Relaxed surfaces of Ni7La2Ca3 (P-3m1)

Miller indices refer to the conventional cell with roughly a = 4.0 Å, c = 19.3 Å. A slab's termination, or an adsorbate's site, needn't be the most stable one. Unless it was free, the lattice is the bulk crystal's, which may come from another functional.

A (0001) slab (3 Ca, 2 La and 7 Ni atoms, net moment 0.4 μB), relaxed in r2SCAN+rVV10 with the first 6 atoms held:
12
Lattice="4.0154 0 0 -2.0077 3.4774 0 0 0 31.4751" pbc="T T F"
Ni 0 0 13.025
Ni 0 2.318 13.036
La 2.008 1.159 15.021
Ni 0 2.318 17.077
Ni 0 0 17.409
Ni 2.008 1.159 17.745
Ca 0 0 7.83
Ca 2.008 1.159 11.184
La 0 2.318 19.793
Ni 0 0 21.824
Ni 2.008 1.159 21.827
Ca 0 2.318 23.601

A (11-22) slab (18 Ca, 12 La and 42 Ni atoms, net moment 3.6 μB), relaxed in r2SCAN+rVV10:
72
Lattice="6.9548 0 0 0 19.5972 0 0 0 28.023" pbc="T T F"
Ca 1.233 12.326 8.082
Ni 3.573 14.118 8.467
Ni 5.875 14.157 8.473
La 1.261 16.068 8.589
Ni 5.785 18.024 9.007
Ni 3.476 18.309 9.095
Ni 1.165 18.602 9.118
La 5.698 0.986 9.432
Ca 0.134 8.532 9.38
Ca 4.726 11.861 9.866
Ni 1.092 2.778 10.029
Ni 3.399 2.838 10.035
Ca 5.758 4.717 10.347
Ni 0.094 13.656 10.317
Ni 2.379 13.653 10.312
La 4.701 15.622 10.558
Ni 2.321 17.553 10.966
Ni 6.953 17.925 11.018
Ni 4.634 18.301 11.111
Ca 3.585 8.126 11.155
La 2.258 0.66 11.415
Ni 4.59 2.572 11.919
Ni 6.869 2.581 11.929
Ca 1.225 11.381 11.86
Ca 2.25 4.421 12.164
Ni 3.551 13.211 12.233
Ni 5.857 13.228 12.237
La 1.214 15.187 12.618
Ni 5.796 17.227 12.953
Ni 3.477 17.53 13.019
Ca 0.015 7.713 13.056
Ni 1.156 17.836 13.069
La 5.744 0.267 13.476
Ca 4.711 10.997 13.797
Ni 1.103 2.241 13.861
Ni 3.407 2.246 13.859
Ca 5.718 4.077 14.225
Ni 0.07 12.824 14.164
Ni 2.375 12.83 14.161
La 4.688 14.802 14.546
Ca 3.434 7.363 14.961
Ni 2.32 16.828 14.954
Ni 0 17.134 15.004
Ni 4.635 17.437 15.072
La 2.265 19.48 15.406
Ni 4.578 1.843 15.782
Ni 6.883 1.858 15.786
Ca 1.222 10.65 15.857
Ni 3.562 12.487 16.095
Ni 5.839 12.497 16.105
Ca 2.254 3.692 16.157
La 1.219 14.411 16.609
Ca 6.821 6.948 16.857
Ni 5.801 16.366 16.915
Ni 3.478 16.731 17.004
Ni 1.158 17.114 17.057
La 5.734 19.048 17.462
Ni 1.102 1.418 17.705
Ni 3.389 1.417 17.701
Ca 4.669 10.352 17.683
Ni 0.075 12.228 17.988
Ni 2.383 12.289 17.994
Ca 5.716 3.217 18.156
Ca 3.346 6.519 18.649
La 4.736 14.085 18.591
Ni 2.313 16.062 18.905
Ni 0.001 16.357 18.929
Ni 4.647 16.642 19.015
La 2.221 18.605 19.431
Ni 4.563 0.911 19.547
Ni 6.865 0.95 19.553
Ca 2.254 2.751 19.931

A (11-20) slab (18 Ca, 12 La and 42 Ni atoms, net moment 3.2 μB), relaxed in r2SCAN+rVV10:
72
Lattice="6.9548 0 0 0 19.1814 0 0 0 25.6784" pbc="T T F"
La 2.243 2.304 7.734
La 4.713 16.88 7.731
Ni 6.954 -0.001 7.826
Ni 4.644 0.288 7.795
Ni 2.309 18.89 7.796
Ni 4.612 4.178 7.985
Ni 6.918 4.24 7.979
Ca 2.312 6.1 7.956
Ca 4.643 13.079 7.956
Ni 0.038 14.937 7.979
Ni 2.343 15 7.984
Ca 0.001 9.59 8.093
La 5.762 2.353 9.745
La 1.192 16.83 9.745
Ni 1.159 0.384 9.807
Ca 5.779 6.173 9.799
Ca 1.176 13.009 9.802
Ni 5.796 18.798 9.805
Ni 3.476 19.179 9.789
Ni 1.151 4.315 9.888
Ni 3.435 4.331 9.893
Ca 3.479 9.59 9.922
Ni 3.521 14.853 9.89
Ni 5.802 14.868 9.885
Ni 4.637 0.313 11.819
Ca 2.294 6.238 11.845
Ca 0.001 9.591 11.828
Ca 4.661 12.946 11.845
Ni 2.317 18.865 11.819
Ni 0 19.178 11.826
La 2.296 2.37 11.854
Ni 4.622 4.372 11.858
Ni 6.928 4.38 11.858
Ni 0.026 14.804 11.856
Ni 2.333 14.812 11.857
La 4.658 16.811 11.854
La 5.774 2.37 13.824
Ni 1.145 4.372 13.821
Ni 3.451 4.38 13.821
Ca 5.771 6.238 13.834
Ca 1.183 12.946 13.833
Ni 3.504 14.804 13.822
Ni 5.81 14.812 13.822
La 1.181 16.811 13.825
Ni 1.159 0.313 13.86
Ca 3.478 9.591 13.851
Ni 5.795 18.865 13.859
Ni 3.477 19.178 13.853
Ni 4.629 4.315 15.79
Ni 6.912 4.331 15.786
Ca 0.001 9.59 15.757
Ni 0.043 14.853 15.789
Ni 2.325 14.868 15.794
Ni 4.636 0.384 15.872
La 2.285 2.353 15.934
Ca 2.302 6.173 15.879
Ca 4.653 13.009 15.877
La 4.669 16.83 15.934
Ni 2.318 18.798 15.874
Ni 6.954 19.179 15.89
Ca 3.479 9.59 17.586
Ni 1.135 4.178 17.694
Ni 3.441 4.24 17.699
Ca 5.789 6.1 17.723
Ca 1.166 13.079 17.722
Ni 3.516 14.937 17.699
Ni 5.821 15 17.694
Ni 3.477 -0.001 17.853
Ni 1.167 0.288 17.884
La 5.721 2.304 17.944
La 1.236 16.88 17.947
Ni 5.786 18.89 17.883

A (10-13) slab (12 Ca, 8 La and 28 Ni atoms, net moment 2.4 μB), relaxed in r2SCAN+rVV10 with the first 18 atoms held:
48
Lattice="4.0154 0 0 2.0077 21.8348 0 0 0 26.9995" pbc="T T F"
Ca 2.008 3.44 11.543
Ni 2.008 9.129 11.999
Ca 4.015 6.939 12.127
Ni 2.008 19.042 12.112
Ni 2.008 14.374 12.212
La 4.015 16.738 12.178
Ni 4.015 13.525 13.07
Ni 2.008 12.68 13.93
Ni 2.008 8.012 14.03
La 4.015 10.319 13.965
Ca 4.015 20.12 14.018
Ni 2.008 17.926 14.144
Ca 4.015 1.778 14.598
Ni 4.015 7.468 15.053
Ca 2.008 5.278 15.182
La 2.008 15.076 15.233
Ni 4.015 17.381 15.167
Ni 4.015 12.713 15.267
Ni 2.008 15.974 7.838
La 4.015 13.686 7.942
Ca 2.008 1.388 7.973
Ni 2.008 11.584 8.232
Ni 2.008 21.215 8.354
Ca 4.015 4.937 8.627
La 2.008 18.46 9.021
Ca 2.008 8.68 9.067
Ni 4.015 10.871 9.081
Ni 4.015 16.089 9.079
Ni 4.015 20.686 9.227
Ni 2.008 15.313 10.032
La 2.008 12.004 10.937
Ni 4.015 14.393 10.859
Ni 4.015 9.649 11.01
Ca 2.008 21.772 11.044
Ni 4.015 19.509 11.139
Ni 2.008 11.843 16.117
Ni 4.015 6.337 16.998
Ni 4.015 10.973 16.996
Ni 4.015 16.186 17.104
Ca 2.008 18.379 17.094
La 2.008 8.597 17.202
Ca 2.008 0.262 17.511
Ni 2.008 5.832 17.877
Ni 2.008 15.48 17.945
Ca 4.015 3.786 18.195
Ni 2.008 11.065 18.332
La 4.015 13.362 18.278
Ni 4.015 10.375 19.219

A (01-13) slab (12 Ca, 8 La and 28 Ni atoms, net moment 1.6 μB), relaxed in r2SCAN+rVV10 with the first 19 atoms held:
48
Lattice="4.0154 0 0 -2.0077 21.8348 0 0 0 27.7741" pbc="T T F"
La 2.008 2.656 11.842
Ni 0 4.952 11.913
Ni 2.008 16.883 12.021
Ni -2.008 21.832 11.969
La 0 19.18 12.091
Ni 2.008 5.515 12.926
Ni 2.008 0.26 13.145
Ca 0 7.7 13.057
Ca 0 11.747 13.495
Ni 0 1.401 13.844
Ca 0 15.8 13.93
Ni 2.008 17.981 14.063
La 0 4.318 14.897
Ni 2.008 1.659 15.023
Ni 2.008 6.614 14.968
Ni 0 18.544 15.076
La 2.008 20.842 15.146
Ni 0 7.176 15.981
Ca 2.008 9.361 16.112
Ca 0 12.748 8.034
Ni 2.008 14.796 8.24
La 0 0.872 8.904
La 2.008 17.582 8.954
Ni 2.008 2.971 9.125
Ni 0 15.338 9.095
Ni 0 19.717 9.2
Ni 0 3.728 9.968
Ca 2.008 5.884 9.977
Ni 2.008 20.372 10.083
Ca 2.008 10.152 10.476
Ni 0 21.59 10.711
Ca 2.008 14.178 10.936
Ni 0 16.418 11.057
Ni 0 1.911 16.213
Ca 2.008 13.34 16.476
Ni 2.008 3.096 16.857
Ca 2.008 17.565 17.033
Ni 0 19.761 17.019
Ni 2.008 20.51 17.847
Ni 0 8.303 17.933
Ni 0 3.377 18.05
La 2.008 0.796 18.223
La 2.008 6.009 18.171
Ni 2.008 8.836 18.799
Ca 0 10.881 19.091
Ni 2.008 3.624 19.217
Ca 0 14.859 19.274
Ni 0 4.487 20.009

A (11-23) slab (18 Ca, 12 La and 42 Ni atoms, net moment 2.4 μB), relaxed in r2SCAN+rVV10 with the first 31 atoms held:
72
Lattice="6.9548 0 0 3.4774 20.1048 0 0 0 28.9568" pbc="T T F"
Ni 3.477 12.31 12.206
Ni 5.796 12.321 12.209
La 9.273 19.381 12.321
Ca 6.955 6.743 12.562
La 8.114 14.215 12.804
Ni 1.159 1.168 12.916
Ni 3.477 1.177 12.919
Ni 5.796 16.177 13.42
Ca 5.796 2.949 13.475
Ni 3.477 16.493 13.519
Ca 4.637 9.942 13.566
Ni 8.114 16.814 13.62
Ni 2.318 11.719 14.124
Ni 6.955 11.709 14.121
La 5.796 18.779 14.237
Ca 3.477 6.142 14.477
La 4.637 13.613 14.719
Ni 4.637 0.566 14.831
Ni 6.955 0.576 14.834
Ni 9.273 15.575 15.335
Ca 2.318 2.348 15.39
Ni 6.955 15.892 15.435
Ca 8.114 9.341 15.482
Ni 4.637 16.213 15.535
Ni 3.477 11.108 16.037
Ni 5.796 11.118 16.04
La 9.273 18.178 16.152
Ca 6.955 5.54 16.393
La 8.114 13.012 16.635
Ni 4.637 20.07 16.747
Ni 6.955 20.079 16.75
Ca 8.169 11.969 7.982
Ni 3.53 13.649 8.564
Ni 5.829 13.671 8.568
La 8.187 15.59 8.933
Ni 5.787 17.46 9.604
Ca 4.654 11.263 9.731
Ni 3.478 17.735 9.725
Ni 8.126 18.033 9.796
Ni 2.325 12.973 10.343
Ni 6.991 12.953 10.346
La 5.737 19.955 10.313
Ca 3.45 7.377 10.811
La 4.663 14.896 10.837
Ni 4.648 1.553 11.069
Ni 6.931 1.637 11.094
Ni 9.273 16.762 11.487
Ca 2.351 3.457 11.588
Ni 6.955 17.121 11.589
Ca 8.116 10.553 11.66
Ni 4.64 17.485 11.723
Ni 5.791 14.911 17.234
Ca 5.791 1.737 17.286
Ca 4.627 8.823 17.403
Ni 3.476 15.266 17.364
Ni 8.115 15.629 17.466
Ni 2.313 10.73 17.89
Ni 6.983 10.657 17.864
La 5.781 17.506 18.125
Ca 3.424 4.923 18.177
La 4.694 12.443 18.64
Ni 3.452 19.435 18.605
Ni 8.125 19.425 18.608
Ni 9.259 14.367 19.163
Ni 6.952 14.663 19.232
Ca 2.321 1.069 19.252
Ni 4.643 14.936 19.352
Ca 6.838 4.204 19.972
La 9.216 16.82 20.019
Ni 4.632 18.706 20.367
Ni 6.93 18.749 20.385
Ca 5.811 0.379 20.976

A (11-25) slab (18 Ca, 12 La and 42 Ni atoms, net moment 4.1 μB), relaxed in r2SCAN+rVV10 with the first 43 atoms held:
72
Lattice="6.9548 0 0 3.4774 21.6494 0 0 0 30.3218" pbc="T T F"
Ni 3.477 10.315 12.236
Ni 5.796 10.325 12.241
Ni 9.273 14.837 12.337
Ni 6.955 15.13 12.49
Ni 4.637 15.428 12.646
Ni 8.114 19.941 12.742
Ni 3.477 19.95 12.747
Ca 4.637 7.743 13.156
La 8.114 12.083 13.162
Ca 3.477 3.842 13.381
La 9.273 17.253 13.601
Ca 5.796 21.595 13.608
Ni 2.318 9.394 14.02
Ni 6.955 9.384 14.015
Ni 5.796 13.906 14.115
Ni 3.477 14.199 14.269
Ni 8.114 14.497 14.425
Ni 4.637 19.01 14.521
Ni 6.955 19.019 14.525
Ca 1.159 6.812 14.935
La 4.637 11.152 14.941
Ca 6.955 2.911 15.159
La 5.796 16.322 15.38
Ca 9.273 20.664 15.387
Ni 3.477 8.453 15.794
Ni 5.796 8.463 15.799
Ni 2.318 12.975 15.894
Ni 6.955 13.268 16.048
Ni 4.637 13.566 16.204
Ni 3.477 18.088 16.304
Ni 8.114 18.079 16.3
Ca 4.637 5.882 16.714
La 8.114 10.222 16.719
Ca 3.477 1.98 16.938
La 9.273 15.391 17.159
Ca 5.796 19.733 17.165
Ni 2.318 7.532 17.578
Ni 6.955 7.522 17.573
Ni 5.796 12.044 17.673
Ni 3.477 12.337 17.827
Ni 8.114 12.636 17.983
Ni 4.637 17.148 18.079
Ni 6.955 17.157 18.083
Ca 8.129 10.915 7.979
Ni 3.516 12.371 8.887
Ni 5.831 12.413 8.908
Ca 4.661 9.856 9.563
La 8.182 14.183 9.616
Ni 2.329 11.307 10.511
Ni 6.981 11.302 10.521
Ni 5.782 15.906 10.617
Ni 3.467 16.169 10.794
Ni 8.111 16.417 10.924
La 4.659 13.108 11.339
Ca 8.138 8.739 11.384
La 5.743 18.239 11.748
La 4.684 9.25 18.567
Ca 6.901 1.103 18.68
Ca 9.273 18.791 18.922
La 5.781 14.387 18.992
Ni 2.315 11.094 19.422
Ni 6.961 11.352 19.55
Ni 4.645 11.58 19.706
Ni 3.454 16.186 19.8
Ni 8.126 16.172 19.795
Ca 3.433 0.019 20.369
La 2.27 13.353 20.705
Ca 5.806 17.766 20.747
Ni 4.632 15.161 21.411
Ni 6.935 15.189 21.428
Ca 3.397 20.671 21.969
Ca 9.282 16.781 22.323

A (11-21) slab (18 Ca, 12 La and 42 Ni atoms, net moment 3.9 μB), relaxed in r2SCAN+rVV10 with the first 26 atoms held:
72
Lattice="6.9548 0 0 3.4774 19.2862 0 0 0 27.2716" pbc="T T F"
Ca 3.477 8.91 11.465
Ca 8.114 12.245 11.814
Ni 3.477 14.087 12.006
Ni 5.796 14.098 12.007
La 8.114 16.072 12.214
Ni 5.796 18.118 12.428
Ni 3.477 18.447 12.463
Ni 8.114 18.782 12.498
La 2.318 1.544 12.712
Ni 4.637 3.517 12.919
Ni 6.955 3.526 12.92
Ca 2.318 5.373 13.113
Ca 6.955 8.701 13.461
Ca 4.637 12.036 13.81
Ni 6.955 13.878 14.003
Ni 9.273 13.889 14.004
La 4.637 15.863 14.211
Ni 9.273 17.909 14.425
Ni 6.955 18.238 14.46
Ni 4.637 18.573 14.495
La 5.796 1.335 14.709
Ni 1.159 3.308 14.915
Ni 3.477 3.317 14.916
Ca 5.796 5.164 15.11
Ca 3.477 8.492 15.458
Ca 8.114 11.827 15.807
Ca 8.108 12.8 7.976
La 8.178 16.598 8.142
Ni 3.512 14.638 8.177
Ni 5.812 14.691 8.183
Ni 5.787 18.58 8.431
Ni 3.479 18.868 8.489
Ni 8.125 19.164 8.491
La 2.257 1.876 8.617
Ni 4.636 3.719 9.049
Ni 6.94 3.784 9.051
Ca 2.335 5.646 9.198
Ca 6.991 9.118 9.613
Ca 4.655 12.51 9.782
Ni 6.988 14.35 10.059
Ni 9.269 14.349 10.05
La 4.654 16.325 10.149
Ni 9.272 18.281 10.418
Ni 6.955 18.663 10.444
Ni 4.64 19.042 10.499
La 5.78 1.726 10.634
Ni 1.176 3.671 10.952
Ni 3.454 3.69 10.957
Ca 5.804 5.529 11.057
Ni 3.504 13.704 15.959
Ni 5.779 13.714 15.965
La 8.129 15.66 16.293
Ni 5.793 17.643 16.422
Ni 3.478 18.023 16.479
Ni 8.116 18.399 16.502
La 2.303 1.075 16.781
Ni 4.651 3.048 16.87
Ni 6.929 3.065 16.868
Ca 2.317 4.886 17.14
Ca 6.902 8.285 17.351
Ca 4.611 11.709 17.727
Ni 6.977 13.584 17.849
Ni 9.276 13.65 17.855
La 4.697 15.508 18.292
Ni 9.264 17.526 18.432
Ni 6.955 17.81 18.431
Ni 4.648 18.092 18.492
Ni 1.157 2.699 18.739
La 5.732 0.805 18.778
Ni 3.46 2.771 18.751
Ca 5.817 4.624 18.981
Ca 3.442 8.027 19.139
